Relaxed structures from a DFT study of these cases:
- an O vacancy with added NH near the interface of amorphous HfO2 on amorphous In2O3
- an O vacancy near the interface of amorphous HfO2 on amorphous In2O3

They can include metastable forms and reference structures, such as a clean host or a free molecule. Learned potentials proposed many of the starting structures, and made any amorphous part.

A periodic cell (HHf40In52NO157), relaxed in r2SCAN:
251
Lattice="11 0 0 0 11 0 0 0 26.2338" pbc="T T T"
O 10.891 9.499 0.013
Hf 7.723 8.153 0.207
Hf 5.582 5.493 0.328
O 9.532 7.16 0.266
O 5.851 9.48 0.257
O 10.996 4.587 0.406
O 3.899 6.469 0.537
In 9.846 0.242 0.634
O 1.071 0.839 0.577
In 1.816 5.708 0.559
O 7.737 0.886 0.752
O 2.723 3.691 0.998
O 2.805 9.675 1.123
In 5.732 0.352 1.392
In 0.765 2.923 1.418
In 4.342 8.303 1.437
O 3.782 1.28 1.597
O 6.506 7.206 1.656
O 8.668 9.347 1.668
O 9.907 1.999 1.896
In 10.718 8.321 1.895
In 7.924 2.864 2.044
O 5.576 4.616 2.108
O 1.504 7.24 2.082
In 2.125 0.15 2.453
O 6.094 2.022 2.655
In 4.186 3.073 2.701
O 0.995 4.747 2.904
O 8.228 4.702 3.082
O 0.197 10.182 3.06
O 5.615 10.152 3.215
O 1.369 1.951 3.293
In 7.481 9.16 3.327
O 4.262 7.482 3.414
In 6.461 5.944 3.473
In 10.138 5.341 3.623
In 2.354 6.428 3.786
O 10.017 7.462 3.752
In 10.288 1.428 3.916
O 8.242 1.968 4.095
O 3.494 4.504 4.178
O 7.145 7.573 4.517
O 2.669 10.539 4.502
In 6.324 0.927 4.573
O 4.329 1.983 4.658
In 1.566 3.599 4.662
O 10.419 3.417 4.781
In 4.226 9.025 4.876
O 7.873 10.407 4.942
In 0.774 9.564 5.023
O 2.231 8.03 5.284
O 6.384 4.997 5.438
In 8.259 3.578 5.477
O 1.256 5.58 5.564
O 10.71 0.457 5.689
O 9.201 5.481 5.669
In 8.931 7.511 5.675
In 4.775 3.688 5.83
In 3.181 0.851 6.133
O 6.665 2.367 6.229
O 5.08 10.667 6.171
O 1.822 2.54 6.434
O 10.348 8.886 6.47
O 4.601 7.885 6.674
In 8.985 10.557 6.653
In 10.732 4.902 6.991
In 2.59 6.709 6.995
O 4.133 5.163 7.242
In 5.984 6.288 7.2
O 7.548 7.846 7.215
O 9.601 3.074 7.417
In 0.312 1.583 7.527
O 4.183 2.315 7.505
O 1.862 10.882 7.605
In 5.972 1.321 7.878
In 5.735 9.281 7.901
O 1.522 4.993 8.136
O 7.396 10.743 8.063
O 10.042 6.436 8.266
O 10.111 0.094 8.397
In 2.95 3.617 8.564
O 1.66 7.673 8.571
In 0.37 9.272 8.567
O 7.213 5.09 8.663
O 4.687 10.891 9.012
In 8.258 7.124 9.109
O 5.946 7.577 9.151
In 8.644 3.462 9.312
O 1.484 2.166 9.36
In 2.645 0.34 9.587
O 6.566 2.33 9.631
In 0.637 6.053 9.692
O 9.568 8.829 9.689
O 10.365 4.361 9.978
In 8.62 10.772 9.989
O 4.005 4.36 10.184
In 5.986 4.375 10.27
O 1.344 9.969 10.429
O 9.291 1.79 10.618
O 6.702 9.956 10.764
In 5.563 0.725 10.879
In 0.295 2.88 11.076
O 7.975 7.224 11.212
O 3.615 7.417 11.225
In 5.711 8.036 11.176
O 3.594 1.139 11.304
O 7.766 4.217 11.316
O 0.503 7.138 11.445
O 1.59 4.684 11.468
In 9.73 8.269 11.804
In 2.035 8.6 11.843
In 3.487 5.413 12.013
O 5.801 5.953 11.976
O 9.041 10.274 12.063
In 8.251 2.521 12.429
O 6.724 1.108 12.501
O 0.946 1.618 12.724
In 7.886 5.761 12.791
O 10.17 3.725 12.87
H 5.359 6.117 12.871
In 3.046 2.228 13.027
O 4.506 3.647 13.02
In 0.273 5.503 12.973
O 5.848 8.695 13.178
O 0.239 9.057 13.278
In 7.241 10.228 13.291
In 10.513 10.994 13.325
O 9.591 6.822 13.429
O 3.142 9.146 13.515
O 9.289 1.566 14.013
O 7.197 3.436 14.134
N 4.081 6.091 14.08
O 1.6 3.953 14.184
O 3.678 1.035 14.6
Hf 0.121 2.679 14.603
O 6.907 5.947 14.597
Hf 4.501 8.119 14.701
O 8.778 9.307 14.698
Hf 5.39 4.329 14.771
O 0.836 6.463 14.75
In 2.263 10.466 14.825
O 0.522 0.577 15.131
Hf 10.486 8.042 15.144
O 6.925 0.369 15.164
Hf 2.517 5.55 15.48
Hf 7.948 2.235 15.622
O 9.684 3.677 15.634
O 1.229 8.865 15.718
O 6.175 8.407 15.811
O 3.613 3.845 15.893
O 3.851 9.796 16.113
Hf 4.941 0.645 16.206
O 5.925 2.61 16.281
O 9.294 6.58 16.293
O 3.366 7.222 16.338
Hf 7.175 6.85 16.423
Hf 8.118 10.107 16.505
O 9.161 0.87 16.596
O 0.895 2.484 16.593
O 5.712 5.379 16.677
O 10.092 9.435 16.919
Hf 9.418 4.774 17.285
Hf 0.108 0.788 17.402
O 1.806 5.091 17.371
Hf 2.308 8.565 17.387
O 8.06 3.266 17.472
O 6.263 10.72 17.476
O 3.688 1.202 17.639
Hf 2.58 3.165 17.633
O 7.865 8.396 17.748
O 1.546 10.449 17.884
Hf 6.251 4.018 17.982
O 0.692 7.518 18.129
O 7.664 5.644 18.233
O 4.406 3.494 18.545
O 10.639 4.476 18.778
Hf 9.948 8.634 18.807
O 8.496 10.404 18.822
O 1.514 1.707 18.942
O 10.102 1.573 19.046
Hf 6.592 9.687 19.123
O 3.192 9.064 19.212
Hf 2.945 0.184 19.369
Hf 1.241 5.848 19.353
O 5.86 7.851 19.374
O 2.145 3.915 19.645
O 3.181 6.28 19.593
O 9.083 7.198 19.896
O 4.986 10.739 19.907
Hf 0.258 2.95 20.132
O 6.159 4.478 20.077
Hf 7.168 6.409 20.204
O 10.52 9.908 20.248
Hf 8.962 0.611 20.431
Hf 4.107 3.696 20.517
Hf 4.054 7.69 20.518
O 7.226 1.805 20.599
O 0.535 7.431 20.65
O 3.691 1.725 20.776
O 7.202 10.248 21.063
O 0.303 4.924 21.186
O 1.948 10.768 21.212
O 9.601 2.499 21.347
O 8.448 5.144 21.293
Hf 5.639 0.791 21.53
O 5.506 6.657 21.513
Hf 0.871 9.109 21.726
Hf 7.47 3.496 21.831
Hf 9.924 6.54 21.83
O 1.109 2.479 21.995
O 3.214 4.73 21.992
O 7.823 7.604 21.989
O 5.392 2.866 22.149
O 2.811 8.074 22.053
O 9.347 0.128 22.378
O 10.036 8.532 22.638
O 4.278 10.94 22.733
Hf 2.486 1.071 22.824
Hf 8.066 9.563 22.88
Hf 1.335 4.455 23.02
O 6.487 4.784 23.211
O 0.665 6.466 23.217
Hf 10.25 1.792 23.288
Hf 6.518 6.803 23.376
O 6.807 0.324 23.526
O 8.227 2.778 23.516
Hf 4.464 4.401 23.616
O 6.182 8.834 23.642
O 0.831 0.605 23.827
O 3.016 2.825 23.821
O 1.178 9.045 23.819
O 9.22 6.289 23.893
O 10.771 3.662 24.007
O 4.589 6.437 23.976
Hf 2.651 7.316 24.008
O 2.514 5.235 24.516
Hf 5.05 10.31 24.535
Hf 10.492 7.877 24.68
O 8.602 9.019 24.8
O 3.155 0.429 24.874
O 3.549 8.917 24.914
O 9.379 1.125 25.028
Hf 7.452 1.77 25.102
In 9.41 4.753 25.322
O 6.908 6.56 25.427
O 4.99 3.89 25.517
O 5.5 1.137 25.587
O 1.301 7.39 25.609
Hf 1.803 10.083 25.563
In 3.553 2.248 25.879
O 7.85 3.604 26.192

A periodic cell (HHf40In52NO157, charge +1, net moment 1 μB), relaxed in r2SCAN:
251
Lattice="11 0 0 0 11 0 0 0 26.2338" pbc="T T T"
O 10.881 9.49 0.012
Hf 7.717 8.139 0.218
Hf 5.578 5.48 0.331
O 9.524 7.147 0.269
O 5.837 9.465 0.257
O 10.986 4.581 0.418
O 3.892 6.453 0.532
In 9.833 0.233 0.633
O 1.066 0.831 0.568
In 1.806 5.702 0.586
O 7.728 0.875 0.747
O 2.72 3.684 0.994
O 2.796 9.676 1.115
In 5.727 0.342 1.392
In 0.764 2.91 1.409
In 4.319 8.292 1.422
O 3.782 1.275 1.594
O 6.507 7.184 1.646
O 8.669 9.345 1.663
O 9.907 1.991 1.883
In 10.727 8.329 1.899
In 7.926 2.859 2.043
O 5.579 4.607 2.109
O 1.519 7.258 2.087
In 2.127 0.151 2.449
O 6.096 2.017 2.642
In 4.186 3.07 2.698
O 1.013 4.763 2.898
O 8.228 4.691 3.105
O 0.202 10.188 3.068
O 5.627 10.153 3.218
O 1.375 1.956 3.286
In 7.495 9.17 3.33
O 4.275 7.48 3.402
In 6.456 5.954 3.464
In 10.148 5.343 3.606
O 10.019 7.459 3.736
In 2.365 6.437 3.792
In 10.296 1.422 3.907
O 8.256 1.961 4.077
O 3.502 4.511 4.178
O 7.154 7.578 4.511
O 2.691 10.547 4.49
In 6.34 0.934 4.558
O 4.345 1.995 4.646
In 1.573 3.605 4.658
O 10.426 3.42 4.762
In 4.25 9.034 4.853
O 7.896 10.413 4.94
In 0.805 9.582 5.031
O 2.253 8.04 5.286
In 8.275 3.603 5.433
O 6.394 5.016 5.422
O 1.279 5.587 5.57
O 10.73 0.468 5.688
O 9.226 5.493 5.671
In 8.953 7.522 5.654
In 4.79 3.705 5.818
In 3.209 0.863 6.114
O 5.114 10.678 6.149
O 6.693 2.396 6.194
O 1.847 2.556 6.436
O 10.375 8.889 6.466
O 4.628 7.894 6.65
In 9.008 10.56 6.646
In 10.757 4.926 6.994
In 2.626 6.722 6.995
In 6.024 6.314 7.16
O 7.583 7.883 7.198
O 4.174 5.177 7.257
O 9.661 3.092 7.437
In 0.335 1.592 7.521
O 4.216 2.313 7.477
O 1.889 10.878 7.575
In 6.023 1.35 7.84
In 5.769 9.297 7.861
O 1.561 5.012 8.142
O 7.428 10.758 8.068
O 10.079 6.464 8.277
O 10.142 0.092 8.389
In 2.98 3.613 8.538
In 0.372 9.265 8.55
O 7.287 5.132 8.61
O 1.708 7.702 8.584
O 4.735 10.905 8.972
In 8.276 7.152 9.097
O 5.97 7.609 9.129
In 8.706 3.48 9.325
O 1.527 2.153 9.361
In 2.685 0.32 9.533
O 6.647 2.358 9.583
In 0.678 6.082 9.685
O 9.582 8.836 9.704
O 10.429 4.392 10.013
In 8.659 10.786 9.978
O 4.049 4.159 10.212
In 6.039 4.464 10.191
O 1.335 10.012 10.421
O 9.359 1.789 10.632
In 5.641 0.745 10.792
O 6.738 9.955 10.821
In 0.371 2.896 11.068
O 7.954 7.269 11.222
O 3.602 7.434 11.237
In 5.719 7.975 11.178
O 3.658 1.005 11.285
O 7.83 4.239 11.294
O 0.486 7.164 11.438
O 1.675 4.707 11.537
O 5.742 5.872 11.795
In 9.708 8.273 11.827
In 2.024 8.623 11.788
In 3.637 5.422 11.951
O 9.05 10.303 12.066
In 8.279 2.558 12.412
O 6.699 1.187 12.48
O 1.046 1.673 12.761
In 7.725 5.809 12.758
In 3.171 2.116 12.933
O 10.211 3.67 12.854
In 0.23 5.504 12.904
In 10.563 0.059 13.236
O 4.382 3.728 13.159
O 5.816 8.735 13.177
In 7.215 10.286 13.222
O 0.174 9.082 13.299
O 9.563 6.775 13.454
O 3.022 9.058 13.566
O 9.276 1.562 14.007
O 7.176 3.442 14.137
N 4.089 6.12 14.239
O 1.357 4.184 14.354
H 1.571 7.529 14.396
O 1.028 6.727 14.535
O 3.682 0.997 14.586
Hf 0.082 2.683 14.62
O 6.889 5.951 14.637
Hf 4.547 8.192 14.701
O 8.689 9.283 14.701
Hf 5.427 4.328 14.837
In 2.227 10.469 14.854
O 0.488 0.573 15.118
O 6.883 0.366 15.153
Hf 10.335 8.137 15.159
Hf 7.931 2.228 15.618
O 9.635 3.655 15.649
Hf 2.482 5.415 15.566
O 1.16 8.87 15.735
O 3.577 3.791 15.937
O 6.182 8.428 15.854
O 3.844 9.783 16.096
Hf 4.925 0.653 16.214
O 5.903 2.617 16.278
O 9.309 6.575 16.294
O 3.317 7.199 16.255
Hf 7.162 6.844 16.456
Hf 8.047 10.108 16.515
O 9.124 0.854 16.591
O 0.87 2.457 16.613
O 5.69 5.37 16.72
O 10.034 9.428 16.902
Hf 9.39 4.754 17.309
Hf 0.068 0.764 17.408
O 1.734 5.064 17.384
Hf 2.273 8.535 17.383
O 8.032 3.243 17.489
O 6.226 10.724 17.492
O 3.647 1.185 17.639
Hf 2.551 3.092 17.698
O 7.851 8.382 17.762
O 1.52 10.419 17.872
Hf 6.24 4.002 18.024
O 0.666 7.504 18.137
O 7.66 5.632 18.244
O 4.391 3.464 18.562
O 10.606 4.458 18.796
Hf 9.915 8.621 18.813
O 8.464 10.398 18.813
O 10.075 1.561 19.043
O 1.486 1.668 18.964
Hf 6.562 9.672 19.141
O 3.173 9.04 19.189
Hf 2.918 0.143 19.392
Hf 1.204 5.836 19.389
O 5.838 7.832 19.365
O 3.144 6.276 19.57
O 2.121 3.892 19.65
O 9.06 7.196 19.906
O 4.957 10.708 19.926
O 6.138 4.471 20.092
Hf 0.229 2.93 20.15
Hf 7.148 6.404 20.231
O 10.496 9.893 20.242
Hf 8.934 0.597 20.433
Hf 4.095 3.664 20.539
Hf 4.028 7.671 20.517
O 7.2 1.792 20.595
O 0.511 7.412 20.66
O 3.667 1.699 20.783
O 7.188 10.229 21.061
O 0.285 4.905 21.193
O 1.927 10.743 21.211
O 9.575 2.482 21.349
O 8.436 5.125 21.289
O 5.482 6.658 21.513
Hf 5.626 0.769 21.552
Hf 0.848 9.091 21.738
Hf 7.453 3.482 21.838
Hf 9.902 6.522 21.85
O 1.088 2.459 21.998
O 3.198 4.719 21.985
O 7.804 7.582 21.996
O 2.786 8.058 22.047
O 5.373 2.845 22.155
O 9.33 0.112 22.374
O 10.015 8.516 22.642
O 4.253 10.916 22.733
Hf 2.472 1.057 22.831
Hf 8.052 9.55 22.889
Hf 1.322 4.436 23.034
O 6.463 4.779 23.195
O 0.649 6.448 23.22
Hf 10.232 1.774 23.294
Hf 6.495 6.797 23.391
O 6.784 0.317 23.509
O 8.212 2.769 23.52
Hf 4.443 4.394 23.624
O 6.166 8.827 23.638
O 0.814 0.584 23.826
O 2.993 2.817 23.817
O 1.161 9.027 23.823
O 9.208 6.272 23.897
O 10.757 3.644 24.015
O 4.57 6.43 23.976
Hf 2.63 7.303 24.015
O 2.506 5.221 24.513
Hf 5.033 10.295 24.541
Hf 10.478 7.863 24.691
O 8.587 9.005 24.801
O 3.142 0.425 24.869
O 3.531 8.906 24.915
O 9.358 1.105 25.022
Hf 7.435 1.766 25.11
In 9.404 4.745 25.333
O 6.899 6.549 25.424
O 4.988 3.875 25.513
O 5.489 1.121 25.583
O 1.286 7.368 25.614
Hf 1.788 10.082 25.563
In 3.546 2.238 25.88
O 7.841 3.595 26.194

A periodic cell (HHf40In52NO157, charge +1, net moment 1 μB), relaxed in r2SCAN:
251
Lattice="11 0 0 0 11 0 0 0 26.2338" pbc="T T T"
O 10.89 9.488 0.007
Hf 7.724 8.13 0.225
Hf 5.555 5.496 0.322
O 9.532 7.16 0.289
O 5.838 9.47 0.262
O 10.982 4.569 0.398
O 3.868 6.463 0.527
O 1.061 0.84 0.562
In 1.79 5.696 0.609
In 9.839 0.226 0.651
O 7.733 0.864 0.752
O 2.715 3.683 0.991
O 2.789 9.69 1.112
In 5.723 0.349 1.391
In 0.754 2.908 1.399
In 4.306 8.3 1.418
O 3.778 1.282 1.591
O 6.477 7.192 1.634
O 8.657 9.344 1.675
O 9.895 1.994 1.895
In 10.718 8.334 1.9
In 7.918 2.873 2.04
O 5.567 4.617 2.098
O 1.514 7.273 2.084
In 2.115 0.164 2.446
O 6.091 2.026 2.641
In 4.179 3.082 2.693
O 0.994 4.777 2.88
O 8.229 4.726 3.048
O 0.182 10.207 3.049
O 5.601 10.18 3.231
O 1.36 1.971 3.284
In 7.47 9.204 3.337
O 4.248 7.511 3.404
In 6.465 5.958 3.45
In 10.131 5.361 3.6
In 2.349 6.462 3.794
O 10.044 7.484 3.762
In 10.279 1.46 3.922
O 8.236 2.008 4.098
O 3.488 4.53 4.166
O 7.156 7.588 4.491
O 2.652 10.577 4.5
In 6.314 0.968 4.573
In 1.566 3.626 4.643
O 4.325 2.016 4.651
O 10.421 3.452 4.784
In 4.207 9.067 4.849
In 0.756 9.594 5.014
O 7.856 10.448 4.95
O 2.213 8.07 5.285
O 6.375 5.032 5.417
In 8.252 3.613 5.481
O 9.189 5.511 5.646
O 1.265 5.61 5.554
O 10.695 0.486 5.692
In 8.937 7.54 5.661
In 4.763 3.733 5.82
In 3.17 0.89 6.131
O 6.661 2.409 6.224
O 5.062 10.706 6.173
O 1.811 2.578 6.428
O 10.34 8.923 6.476
O 4.582 7.931 6.645
In 8.963 10.585 6.661
In 10.731 4.937 6.953
In 2.585 6.761 6.997
In 5.986 6.36 7.142
O 4.138 5.219 7.243
O 7.544 7.916 7.179
O 9.609 3.128 7.441
In 0.302 1.623 7.524
O 4.178 2.358 7.481
O 1.86 10.925 7.623
In 5.978 1.402 7.895
In 5.697 9.363 7.859
O 1.512 5.036 8.123
O 7.379 10.796 8.088
O 10.003 6.446 8.255
O 10.095 0.14 8.394
In 2.947 3.66 8.543
In 0.349 9.33 8.549
O 7.234 5.183 8.616
O 1.639 7.724 8.585
O 4.695 10.983 9.045
In 8.223 7.2 9.084
O 5.928 7.699 9.116
In 8.66 3.539 9.339
O 1.481 2.207 9.358
In 2.654 0.404 9.601
O 6.589 2.429 9.623
In 0.601 6.088 9.657
O 9.538 8.873 9.685
In 8.608 10.837 9.988
O 10.38 4.409 10.064
O 3.999 4.258 10.2
In 5.994 4.528 10.207
O 1.293 10.066 10.43
O 9.296 1.843 10.63
In 5.566 0.881 10.896
O 6.672 10.072 10.896
In 0.337 2.891 11.084
O 7.857 7.342 11.207
O 3.558 7.531 11.194
In 5.663 8.077 11.158
O 7.781 4.309 11.334
O 3.58 1.174 11.367
O 0.401 7.154 11.408
O 1.635 4.734 11.55
In 1.925 8.607 11.727
O 5.678 5.974 11.75
In 9.633 8.28 11.807
In 3.587 5.499 11.951
O 9.037 10.318 12.051
In 8.288 2.641 12.442
O 6.703 1.287 12.549
O 0.952 1.584 12.725
In 7.591 5.885 12.79
O 10.232 3.667 12.901
In 0.162 5.519 12.899
In 3.033 2.304 13.064
O 4.488 3.76 13.137
O 5.702 8.856 13.193
In 7.208 10.341 13.208
O 0.188 9.013 13.253
In 10.535 10.991 13.278
O 9.449 6.787 13.405
O 2.902 8.816 13.682
O 9.264 1.557 14.007
N 3.918 6.055 14.137
O 7.264 3.652 14.234
O 1.643 3.838 14.221
H 2.213 8.334 14.203
O 3.697 1.01 14.578
Hf 0.123 2.616 14.607
O 6.54 6.24 14.594
O 0.747 6.398 14.714
O 8.759 9.297 14.66
Hf 4.764 8.004 14.76
Hf 5.382 4.343 14.871
In 2.304 10.511 14.98
O 0.497 0.516 15.117
Hf 10.424 8.027 15.103
O 6.929 0.358 15.151
Hf 2.374 5.404 15.501
Hf 7.97 2.224 15.608
O 9.727 3.621 15.671
O 1.244 8.784 15.656
O 6.318 8.488 15.922
O 3.613 3.811 15.963
O 3.975 9.715 16.012
Hf 5 0.619 16.194
O 9.231 6.502 16.249
O 3.349 7.128 16.238
O 5.938 2.593 16.256
Hf 7.217 6.832 16.532
Hf 8.113 10.06 16.485
O 9.163 0.832 16.581
O 0.927 2.395 16.606
O 5.763 5.342 16.754
O 10.084 9.344 16.881
Hf 9.435 4.712 17.311
Hf 0.101 0.735 17.413
O 1.736 5.012 17.377
Hf 2.293 8.449 17.367
O 8.079 3.21 17.485
O 6.296 10.731 17.501
O 3.701 1.135 17.615
Hf 2.602 3.077 17.67
O 7.908 8.349 17.806
O 1.599 10.387 17.756
Hf 6.29 3.959 18.043
O 0.687 7.452 18.11
O 7.709 5.591 18.284
O 4.441 3.408 18.563
O 10.635 4.421 18.809
Hf 9.951 8.594 18.821
O 8.528 10.367 18.812
O 10.106 1.542 19.041
O 1.524 1.613 18.96
Hf 6.613 9.649 19.131
O 3.184 9.005 19.156
O 5.87 7.804 19.348
Hf 2.962 0.106 19.362
Hf 1.238 5.792 19.383
O 3.172 6.264 19.544
O 2.164 3.854 19.639
O 9.088 7.181 19.925
O 4.985 10.647 19.929
Hf 0.271 2.891 20.145
O 6.164 4.444 20.104
Hf 7.175 6.383 20.25
O 10.56 9.882 20.226
Hf 8.967 0.576 20.431
Hf 4.13 3.62 20.537
Hf 4.055 7.654 20.503
O 7.229 1.768 20.589
O 0.538 7.39 20.636
O 3.711 1.654 20.768
O 7.227 10.206 21.051
O 0.326 4.877 21.186
O 1.975 10.705 21.202
O 9.612 2.453 21.349
O 8.469 5.098 21.296
Hf 5.656 0.733 21.548
O 5.501 6.65 21.514
Hf 0.885 9.061 21.731
Hf 7.48 3.456 21.839
Hf 9.937 6.497 21.847
O 1.125 2.426 21.99
O 3.233 4.692 21.971
O 7.824 7.557 22.006
O 2.814 8.028 22.042
O 5.402 2.809 22.158
O 9.359 0.083 22.37
O 10.04 8.493 22.634
O 4.281 10.894 22.733
Hf 2.502 1.028 22.821
Hf 8.074 9.527 22.889
Hf 1.355 4.41 23.024
O 6.484 4.762 23.185
O 0.679 6.426 23.202
Hf 10.258 1.743 23.296
Hf 6.512 6.781 23.4
O 6.809 0.295 23.502
O 8.243 2.753 23.523
Hf 4.466 4.374 23.619
O 6.181 8.811 23.64
O 0.843 0.554 23.823
O 3.015 2.796 23.806
O 1.18 9.002 23.821
O 9.237 6.252 23.904
O 10.789 3.613 24.001
O 4.594 6.409 23.992
Hf 2.644 7.281 24.02
O 2.531 5.201 24.497
Hf 5.048 10.278 24.547
Hf 10.489 7.847 24.695
O 8.596 8.983 24.799
O 3.162 0.416 24.867
O 3.539 8.894 24.921
O 9.378 1.077 25.022
Hf 7.454 1.74 25.108
In 9.411 4.695 25.301
O 6.918 6.531 25.43
O 4.994 3.871 25.516
Hf 1.792 10.084 25.55
O 5.503 1.114 25.575
O 1.285 7.335 25.608
In 3.552 2.236 25.876
O 7.858 3.561 26.179

A periodic cell (HHf40In52NO157, charge +1, net moment 1 μB), relaxed in r2SCAN:
251
Lattice="11 0 0 0 11 0 0 0 26.2338" pbc="T T T"
O 10.878 9.498 0.013
Hf 7.713 8.148 0.22
Hf 5.575 5.49 0.333
O 9.521 7.157 0.269
O 5.834 9.473 0.258
O 10.989 4.581 0.409
O 3.887 6.46 0.528
In 9.834 0.241 0.636
O 1.063 0.839 0.57
In 1.803 5.704 0.576
O 7.729 0.88 0.747
O 2.718 3.688 0.994
O 2.788 9.68 1.118
In 5.726 0.347 1.393
In 0.761 2.918 1.417
In 4.314 8.298 1.42
O 3.778 1.277 1.592
O 6.5 7.19 1.646
O 8.659 9.345 1.672
O 9.904 1.994 1.892
In 10.716 8.328 1.9
In 7.924 2.864 2.045
O 5.575 4.609 2.107
O 1.504 7.25 2.081
In 2.121 0.154 2.454
O 6.094 2.02 2.645
In 4.183 3.07 2.698
O 1.002 4.753 2.899
O 8.239 4.707 3.068
O 0.19 10.192 3.062
O 5.615 10.16 3.223
O 1.367 1.954 3.294
In 7.48 9.172 3.338
O 4.253 7.489 3.396
In 6.476 5.942 3.459
In 10.145 5.343 3.615
In 2.355 6.433 3.785
O 10.024 7.465 3.751
In 10.287 1.424 3.916
O 8.247 1.974 4.086
O 3.493 4.505 4.174
O 7.149 7.572 4.512
O 2.666 10.547 4.502
In 6.329 0.937 4.565
O 4.331 1.983 4.646
In 1.57 3.6 4.662
O 10.425 3.417 4.779
In 4.221 9.035 4.849
O 7.879 10.418 4.947
In 0.773 9.567 5.023
O 2.225 8.035 5.278
O 6.393 5.003 5.416
In 8.273 3.584 5.473
O 1.265 5.581 5.563
O 10.712 0.459 5.694
O 9.208 5.487 5.663
In 8.941 7.516 5.664
In 4.788 3.696 5.811
In 3.19 0.852 6.132
O 6.681 2.378 6.212
O 5.085 10.668 6.167
O 1.83 2.559 6.456
O 10.356 8.884 6.476
O 4.596 7.894 6.637
In 8.986 10.547 6.66
In 10.741 4.913 6.984
In 2.599 6.718 6.989
In 5.992 6.321 7.14
O 4.149 5.174 7.231
O 7.55 7.877 7.198
O 9.628 3.085 7.431
In 0.312 1.575 7.528
O 4.208 2.308 7.461
O 1.876 10.884 7.616
In 6.002 1.347 7.869
In 5.712 9.315 7.864
O 1.528 5.01 8.14
O 7.399 10.748 8.077
O 10.051 6.441 8.27
O 10.116 0.088 8.4
In 2.924 3.581 8.483
O 7.267 5.141 8.592
O 1.688 7.679 8.59
In 0.386 9.276 8.575
O 4.703 10.936 9.024
In 8.255 7.151 9.077
O 5.889 7.636 9.117
In 8.685 3.473 9.328
O 1.48 2.148 9.362
In 2.661 0.343 9.607
O 6.634 2.368 9.595
In 0.636 6.067 9.691
O 9.57 8.828 9.69
O 10.395 4.372 10.028
In 8.63 10.787 9.984
O 4.035 4.131 10.127
In 6.027 4.456 10.157
O 1.353 9.974 10.443
O 9.327 1.796 10.634
O 6.696 10.002 10.845
In 5.587 0.803 10.86
In 0.333 2.855 11.081
O 7.894 7.296 11.177
In 5.693 8.013 11.16
O 3.612 1.157 11.334
O 7.793 4.241 11.322
O 3.539 7.428 11.353
O 1.618 4.674 11.504
O 0.468 7.136 11.458
O 5.684 5.891 11.696
In 3.577 5.326 11.821
In 9.678 8.253 11.802
In 1.959 8.641 11.923
O 9.056 10.285 12.041
In 8.293 2.57 12.435
O 6.717 1.202 12.511
In 7.642 5.847 12.725
O 0.975 1.589 12.773
O 10.225 3.669 12.887
In 0.207 5.504 12.94
In 3.063 2.238 13.036
O 4.448 3.752 13.159
O 5.823 8.717 13.17
In 7.219 10.277 13.208
O 0.202 9.026 13.293
O 9.467 6.775 13.393
In 10.47 10.968 13.371
H 4.814 6.291 13.464
O 3.14 9.323 13.51
N 3.886 6.406 13.896
O 9.281 1.561 14.032
O 7.251 3.435 14.21
O 1.601 3.981 14.226
O 6.577 5.973 14.529
Hf 0.144 2.674 14.597
O 8.784 9.353 14.631
O 3.678 1.1 14.664
Hf 4.511 8.348 14.73
O 0.76 6.447 14.75
Hf 5.469 4.176 14.87
In 2.232 10.544 14.884
Hf 10.445 8.047 15.126
O 6.909 0.357 15.158
O 0.471 0.573 15.173
Hf 2.42 5.541 15.519
Hf 7.997 2.167 15.655
O 9.706 3.619 15.679
O 1.231 8.858 15.7
O 6.256 8.483 15.783
O 3.617 3.918 15.918
O 3.861 9.824 16.121
Hf 4.956 0.671 16.241
O 9.158 6.511 16.211
O 5.933 2.595 16.297
O 3.397 7.221 16.272
Hf 7.125 6.838 16.447
Hf 8.076 10.03 16.476
O 9.164 0.786 16.618
O 0.944 2.48 16.597
O 5.746 5.311 16.712
O 10.013 9.253 16.87
Hf 9.393 4.754 17.291
O 1.754 5.101 17.342
Hf 0.119 0.826 17.422
Hf 2.276 8.533 17.381
O 8.07 3.224 17.505
O 6.268 10.733 17.496
O 3.674 1.211 17.654
Hf 2.593 3.162 17.662
O 7.792 8.352 17.766
O 1.513 10.431 17.859
Hf 6.29 3.992 18.065
O 0.677 7.496 18.116
O 7.66 5.629 18.266
O 4.422 3.481 18.561
O 10.628 4.483 18.774
Hf 9.937 8.627 18.835
O 8.513 10.352 18.817
O 10.082 1.59 19.043
O 1.504 1.7 18.957
Hf 6.586 9.673 19.134
O 3.168 9.067 19.185
Hf 2.933 0.168 19.388
Hf 1.211 5.856 19.378
O 5.829 7.846 19.373
O 2.142 3.925 19.624
O 3.145 6.315 19.552
O 9.058 7.215 19.91
O 4.969 10.711 19.925
Hf 0.243 2.954 20.143
O 6.146 4.481 20.115
Hf 7.146 6.421 20.238
O 10.528 9.925 20.249
Hf 8.953 0.602 20.427
Hf 4.105 3.671 20.538
Hf 4.028 7.699 20.513
O 7.213 1.806 20.582
O 0.502 7.442 20.635
O 3.68 1.71 20.777
O 7.207 10.246 21.055
O 0.296 4.925 21.18
O 1.943 10.76 21.212
O 9.59 2.494 21.347
O 8.445 5.138 21.289
Hf 5.641 0.776 21.546
O 5.477 6.676 21.515
Hf 0.858 9.11 21.74
Hf 7.463 3.493 21.837
Hf 9.907 6.537 21.848
O 1.106 2.481 21.986
O 3.207 4.73 21.978
O 7.805 7.593 22
O 2.783 8.075 22.047
O 5.383 2.85 22.155
O 9.334 0.127 22.371
O 10.018 8.531 22.64
O 4.263 10.934 22.733
Hf 2.48 1.071 22.827
Hf 8.055 9.564 22.89
Hf 1.328 4.451 23.024
O 6.467 4.793 23.19
O 0.66 6.466 23.201
Hf 10.236 1.789 23.292
Hf 6.489 6.812 23.391
O 6.792 0.327 23.507
O 8.217 2.78 23.52
Hf 4.449 4.405 23.622
O 6.165 8.843 23.635
O 0.819 0.602 23.818
O 3.001 2.829 23.815
O 1.16 9.043 23.827
O 9.222 6.284 23.898
O 10.762 3.661 24.002
O 4.568 6.441 23.976
Hf 2.629 7.316 24.013
O 2.506 5.232 24.508
Hf 5.033 10.307 24.54
Hf 10.477 7.878 24.691
O 8.585 9.015 24.803
O 3.143 0.437 24.869
O 3.53 8.919 24.916
O 9.364 1.117 25.022
Hf 7.439 1.774 25.109
In 9.405 4.752 25.331
O 6.898 6.558 25.423
O 4.99 3.886 25.511
O 5.492 1.13 25.583
O 1.281 7.371 25.608
Hf 1.788 10.096 25.566
In 3.549 2.248 25.879
O 7.844 3.599 26.19
